Relaxed structures from a DFT study of the aqueous equilibrium [Ce(HO2)(H2O)6]²⁺ ⇌ [Ce(HO2)(OH)(H2O)5]⁺ + H⁺; ligand, in any protonation state: peroxide

They can include metastable forms and fragments. Learned potentials proposed many of the starting structures.

A dissolved species with 12 outer waters (1 Ce, 37 H and 20 O atoms, charge +2, doublet), relaxed in B3LYP-D4 in a continuum of water:
58
pbc="F F F"
Ce -0.545 -0.323 0.484
O -0.789 -2.302 1.733
O -0.469 -1.373 2.819
O -2.577 -0.274 -1.099
O 2.038 -0.755 0.484
O 0.436 1.549 1.95
O -0.123 -2.054 -1.379
O 0.244 1.476 -1.242
O -2.602 0.609 1.66
H 0.493 -1.555 3.017
H -2.402 -0.132 -2.062
H -3.153 0.479 -0.847
H 2.351 -1.525 -0.036
H 2.765 -0.094 0.558
H 1.103 1.281 2.622
H 0.908 2.201 1.388
H 0.134 -1.531 -2.174
H 0.679 -2.585 -1.16
H 0.918 2.082 -0.852
H -0.486 2.047 -1.586
H -2.505 0.812 2.617
H -3.043 1.354 1.202
O 2.183 -3.295 -0.547
H 1.872 -3.772 0.265
H 2.699 -3.928 -1.066
O -3.689 2.221 -0.293
H -4.596 2.511 -0.471
H -3.133 2.581 -1.026
O 1.099 -4.198 1.768
H 0.328 -3.559 1.771
H 0.72 -5.083 1.871
O -3.616 -0.395 -5.819
H -3.373 0.013 -6.665
H -3.58 -1.349 -5.99
O 2.543 0.817 3.621
H 2.508 -0.151 3.756
H 2.73 1.207 4.489
O 2.162 -1.874 3.007
H 2.104 -2.84 2.889
H 2.221 -1.521 2.087
O 2.027 2.977 0.158
H 2.825 2.483 0.464
H 2.279 3.91 0.086
O -2.064 0.42 -3.695
H -2.578 0.11 -4.477
H -1.13 0.141 -3.823
O 3.803 1.214 1.196
H 3.531 1.133 2.141
H 4.771 1.172 1.183
O -2.006 0.465 4.335
H -1.452 -0.261 3.981
H -1.374 1.114 4.678
O 0.58 -0.234 -3.337
H 1.399 -0.211 -3.852
H 0.661 0.462 -2.64
O -1.931 2.756 -2.323
H -1.837 3.564 -2.85
H -2.063 2.015 -2.967

A dissolved species (1 Ce, 12 H and 8 O atoms, charge +1, doublet), relaxed in B3LYP-D4 in a continuum of water:
21
pbc="F F F"
Ce 0.052 0.143 0.198
O -0.255 -1.756 -1.188
O 0.137 -0.813 -2.246
O 2.638 -0.238 -0.108
O 0.266 1.233 2.144
O -1.996 1.384 -0.86
O 0.965 2.225 -1.111
O -2.143 -0.839 1.276
O 0.817 -1.909 1.671
H -2.638 -1.439 0.695
H 0.435 -1.936 2.562
H 2.94 -0.236 -1.031
H 0.34 1.428 3.086
H 1.239 2.045 -2.024
H -1.788 1.896 -1.657
H 2.901 -1.104 0.241
H -0.701 -0.614 -2.699
H -2.755 0.83 -1.103
H 0.605 -2.772 1.28
H -2.793 -0.182 1.571
H 1.732 2.653 -0.698

A dissolved species (1 Ce, 10 H and 7 O atoms, charge +1, doublet), relaxed in B3LYP-D4 in a continuum of water:
18
pbc="F F F"
Ce -0.114 0.23 0.073
O -0.221 -2.147 1.15
O 0.81 -1.233 1.658
O -1.828 -0.957 -1.463
O 1.555 -0.641 -1.714
O -2.013 0.593 1.799
O 1.949 1.4 1.129
O -0.409 2.261 -0.808
H -0.312 3.213 -0.931
H -1.722 -1.908 -1.622
H 2.371 2.128 0.646
H -2.265 1.502 2.026
H 1.798 -1.58 -1.665
H 0.282 -2.787 0.615
H -1.912 0.134 2.649
H -1.988 -0.567 -2.338
H 1.343 -0.481 -2.647
H 2.677 0.841 1.443

A dissolved species (1 Ce, 8 H and 6 O atoms, charge +1, doublet), relaxed in B3LYP-D4 in a continuum of water:
15
pbc="F F F"
Ce -0.198 0.545 0.308
O -2.629 -0.003 -0.331
O -2.112 1.31 -0.739
O -0.31 -1.779 1.394
O 0.335 -0.767 -1.917
O 2.004 1.595 -0.513
O -0.193 1.609 2.23
H -2.658 -0.509 -1.163
H -0.211 -2.547 0.808
H 0.285 -1.948 2.142
H 1.109 -1.351 -1.951
H -0.393 -1.289 -2.291
H 2.647 1.919 0.139
H 2.526 1.122 -1.18
H -0.203 2.093 3.064

A dissolved species (1 Ce, 6 H and 5 O atoms, charge +1, doublet), relaxed in B3LYP-D4 in a continuum of water:
12
pbc="F F F"
Ce -0.22 0.382 0.202
O 2.037 0.544 -0.2
O 2.059 -0.573 0.752
O -0.798 -1.937 1.127
O -0.548 1.893 1.779
O -0.794 1.194 -2.163
H 2.273 -1.347 0.2
H -1.664 -2.329 0.928
H -0.153 -2.651 0.993
H -0.294 2.827 1.771
H -0.204 0.932 -2.889
H -1.695 1.065 -2.501

A dissolved species (1 Ce, 12 H and 8 O atoms, charge +1, doublet), relaxed in B3LYP-D4 in a continuum of water:
21
pbc="F F F"
Ce -0.029 -0.061 0.011
O -0.17 -2.672 0.069
O -0.765 -1.936 1.191
O 2.413 -0.765 0.596
O 0.287 2.249 0.22
O 0.751 0.922 2.458
O -2.255 0.72 1.137
O -1.878 -0.282 -1.815
O 1.192 -0.576 -2.238
H 0.677 1.721 1.874
H 0.998 2.67 -0.285
H -1.655 0.073 -2.691
H 2.822 -0.251 1.31
H 1.517 0.202 -2.72
H -3.021 0.129 1.07
H -2.583 1.597 0.885
H 3.053 -0.756 -0.133
H 0.687 -1.085 -2.893
H -2.721 0.137 -1.579
H 0.657 -3.029 0.439
H 0.022 0.995 3.094

A dissolved species (1 Ce, 14 H and 9 O atoms, charge +1, doublet), relaxed in B3LYP-D4 in a continuum of water:
24
pbc="F F F"
Ce 0.289 -0.302 -0.035
O -2.343 1.721 -0.663
O -2.002 0.308 -0.835
O 0.802 -2.308 1.579
O -0.737 -2.477 -1.035
O -1.072 0.274 2.173
O 1.932 0.58 1.848
O -0.281 0.058 -2.796
O 0.232 2.288 -0.224
O 2.295 -0.534 -1.038
H 1.811 1.522 2.048
H -1.709 0.998 2.068
H 2.409 -0.615 -1.995
H -1.388 -2.933 -0.479
H -0.736 2.367 -0.416
H -1.118 0.269 -2.298
H 1.168 -3.098 1.151
H -2.89 1.721 0.141
H 1.438 -2.079 2.275
H 0.061 0.911 -3.101
H -0.535 0.521 2.942
H -1.176 -2.354 -1.892
H 0.689 2.661 -0.993
H 2.86 0.501 1.577

A dissolved species (1 Ce, 8 H and 6 O atoms, charge +1, doublet), relaxed in B3LYP-D4 in a continuum of water:
15
pbc="F F F"
Ce 0.115 -0.298 -0.044
O 1.655 -1.849 -0.495
O 0.392 -2.51 -0.041
O -1.744 -0.08 -1.848
O -1.622 -0.783 1.846
O 1.395 0.779 1.94
O 1.46 1.062 -1.82
H 1.113 1.659 2.239
H 1.683 0.591 -2.639
H -2.542 -0.615 -1.707
H -1.367 -1.48 2.473
H 1.077 1.906 -2.109
H -2.07 0.816 -2.034
H 2.358 0.841 1.839
H -1.904 -0.037 2.399

A dissolved species (1 Ce, 10 H and 7 O atoms, charge +1, doublet), relaxed in B3LYP-D4 in a continuum of water:
18
pbc="F F F"
Ce 0.28 -0.421 -0.091
O 0.198 -1.564 -2.378
O 1.342 -0.668 -2.156
O 1.112 -2.091 1.087
O -2.106 -1.463 0.099
O -1.329 1.43 -1.075
O 2.225 1.302 -0.005
O -0.22 0.919 2.104
H -0.385 1.871 2.003
H -0.929 2.206 -1.498
H -2.443 -1.597 0.999
H 1.458 -2.825 1.605
H 2.079 2.101 0.526
H 0.588 -2.455 -2.324
H -2.027 1.784 -0.502
H 2.56 1.62 -0.858
H 0.414 0.849 2.835
H -2.816 -0.999 -0.372

A dissolved species (1 Ce, 12 H and 8 O atoms, charge +1, doublet), relaxed in B3LYP-D4 in a continuum of water:
21
pbc="F F F"
Ce 0.546 0.272 0.32
O 2.478 1.348 0.795
O 2.182 0.34 1.862
O -0.925 1.656 1.994
O -1.831 -0.614 -0.676
O 1.447 0.451 -2.182
O -0.354 -1.48 2.106
O -0.448 2.441 -0.871
O 1.271 -2.114 -0.526
H -1.761 2.01 1.651
H -1.168 1.166 2.795
H -1.792 -1.423 -1.21
H -2.303 0.026 -1.232
H 2.32 0.05 -2.317
H 0.879 0.038 -2.852
H -1.074 -2.053 1.798
H 0.311 -2.086 2.47
H -0.479 2.412 -1.841
H -1.325 2.754 -0.599
H 1.119 -2.33 -1.459
H 0.908 -2.862 -0.027

A dissolved species (1 Ce, 10 H and 7 O atoms, charge +1, doublet), relaxed in B3LYP-D4 in a continuum of water:
18
pbc="F F F"
Ce -0.099 0.292 0.093
O -0.822 1.691 1.675
O -1.506 2.014 0.384
O -1.168 0.576 -2.316
O 1.671 1.328 -1.536
O -2.17 -1.312 0.065
O 2.2 0.662 1.373
O 0.256 -1.751 1.764
H -0.949 -0.112 -2.964
H -2.137 0.626 -2.322
H 2.621 1.158 -1.43
H 1.503 1.28 -2.491
H -2.981 -0.903 -0.275
H -2.418 -1.694 0.922
H 2.889 -0.008 1.233
H 2.108 0.728 2.336
H -0.179 -2.592 1.551
H 1.182 -1.981 1.938

A dissolved species (1 Ce, 14 H and 9 O atoms, charge +1, doublet), relaxed in B3LYP-D4 in a continuum of water:
24
pbc="F F F"
Ce -0.122 -0.251 -0.065
O 1.039 1.808 0.474
O 0.568 2.411 1.724
O -1.697 -1.716 0.666
O 1.851 -1.933 0.334
O 1.678 0.243 -2.018
O 0.442 -0.191 2.526
O -0.238 -2.083 -2.011
O -1.444 0.844 -2.05
O -1.873 1.487 0.907
H 1.109 3.214 1.806
H -2.211 -1.669 1.483
H 1.748 -2.776 -0.136
H 1.986 -2.176 1.264
H 1.962 1.171 -1.989
H 2.494 -0.269 -1.9
H 0.546 0.778 2.64
H -0.286 -0.446 3.114
H -0.057 -1.779 -2.914
H -1.098 -2.529 -2.062
H -1.743 1.751 -1.878
H -0.949 0.895 -2.884
H -1.251 2.085 1.373
H -2.455 1.133 1.596

A dissolved species (1 Ce, 10 H and 7 O atoms, charge +1, doublet), relaxed in B3LYP-D4 in a continuum of water:
18
pbc="F F F"
Ce 0.04 0.368 -0.501
O 0.046 2.9 -0.068
O 1.367 2.269 -0.203
O -0.341 -2.245 -0.46
O -0.417 0.365 -2.659
O 2.457 -0.586 -0.687
O 0.279 -0.081 2.097
O -2.436 0.653 0.24
H -1.068 -2.591 -1.002
H -0.137 -0.875 2.469
H 2.558 -1.53 -0.489
H -0.024 3.087 0.885
H -3.009 -0.119 0.103
H -0.59 0.332 -3.606
H -2.582 0.915 1.163
H -0.46 -2.655 0.412
H 3.139 -0.139 -0.161
H 1.176 -0.069 2.465

A dissolved species (1 Ce, 16 H and 10 O atoms, charge +1, doublet), relaxed in B3LYP-D4 in a continuum of water:
27
pbc="F F F"
Ce 0.18 0.079 0.098
O -0.77 -2.17 -0.305
O -1.637 -2.175 -1.484
O -0.591 2.076 1.165
O -1.49 -0.926 1.938
O 0.312 -0.511 -2.47
O 1.659 1.231 2.16
O 2.654 0.34 -0.711
O -2.231 0.417 -0.921
O 0.259 2.438 -1.29
O 1.521 -1.732 1.421
H -0.398 -1.185 -2.529
H -0.133 2.71 -0.421
H 3.309 -0.082 -0.134
H 1.128 -2.619 1.393
H 0.859 1.813 2.056
H -2.335 -0.452 1.951
H -2.425 -0.5 -1.206
H -1.468 2.137 1.567
H -1.936 -3.098 -1.541
H 2.793 -0.057 -1.586
H 1.641 -1.535 2.364
H 2.409 1.759 1.846
H -2.895 0.627 -0.246
H 1.143 2.836 -1.313
H 0.034 0.21 -3.055
H -1.592 -1.632 1.253

A dissolved species (1 Ce, 16 H and 10 O atoms, charge +1, doublet), relaxed in B3LYP-D4 in a continuum of water:
27
pbc="F F F"
Ce 0.175 0.072 0.097
O -0.801 -2.168 -0.286
O -1.657 -2.173 -1.473
O -0.574 2.11 1.102
O -1.505 -0.888 1.945
O 0.35 -0.563 -2.451
O 1.603 1.214 2.212
O 2.664 0.338 -0.644
O -2.212 0.433 -0.958
O 0.307 2.421 -1.351
O 1.501 -1.742 1.432
H -0.369 -1.225 -2.524
H -0.09 2.698 -0.485
H 2.819 0.015 -1.546
H 1.098 -2.625 1.408
H 0.826 1.817 2.055
H -2.346 -0.406 1.955
H -2.412 -0.488 -1.231
H -1.461 2.2 1.478
H -2.007 -3.079 -1.497
H 3.295 -0.148 -0.09
H 1.618 -1.54 2.374
H 2.382 1.709 1.916
H -2.884 0.662 -0.298
H 1.197 2.805 -1.362
H 0.103 0.156 -3.052
H -1.618 -1.603 1.271

A dissolved species (1 Ce, 14 H and 9 O atoms, charge +1, doublet), relaxed in B3LYP-D4 in a continuum of water:
24
pbc="F F F"
Ce 0.112 -0.125 0.103
O 2.332 -0.567 0.28
O 2.179 0.049 -1.067
O 0.604 -1.842 -1.967
O -0.066 -2.482 1.22
O -2.304 -1.183 -0.317
O -0.739 0.997 -2.127
O 0.446 0.444 2.643
O -1.694 1.672 0.888
O 1.383 2.354 -0.126
H 1.423 -1.278 -1.892
H 0.866 -2.73 -1.681
H -0.797 -2.602 1.848
H 0.728 -2.771 1.696
H -2.817 -0.703 -0.986
H -2.292 -2.103 -0.626
H -0.358 1.88 -2.258
H -0.479 0.494 -2.915
H 1.361 0.637 2.901
H -0.079 1.181 2.992
H -1.29 2.526 1.111
H -2.34 1.88 0.194
H 1.871 2.603 0.673
H 1.95 1.67 -0.585

A dissolved species (1 Ce, 10 H and 7 O atoms, charge +1, doublet), relaxed in B3LYP-D4 in a continuum of water:
18
pbc="F F F"
Ce 0.29 -0.547 -0.129
O 1.454 -2.163 -1.16
O 0.584 -2.775 -0.11
O -1.772 -0.536 -1.712
O -1.283 -1.202 1.874
O -0.839 1.894 0.155
O 1.749 0.229 1.872
O 1.969 0.892 -1.533
H 1.298 0.326 2.726
H 1.661 1.743 -1.884
H -2.018 -1.388 -2.106
H -2.031 -0.609 2.051
H -0.31 2.575 0.6
H 2.428 0.461 -2.271
H -1.185 2.328 -0.641
H -2.597 -0.176 -1.349
H 2.268 1.042 1.763
H -1.666 -2.093 1.854
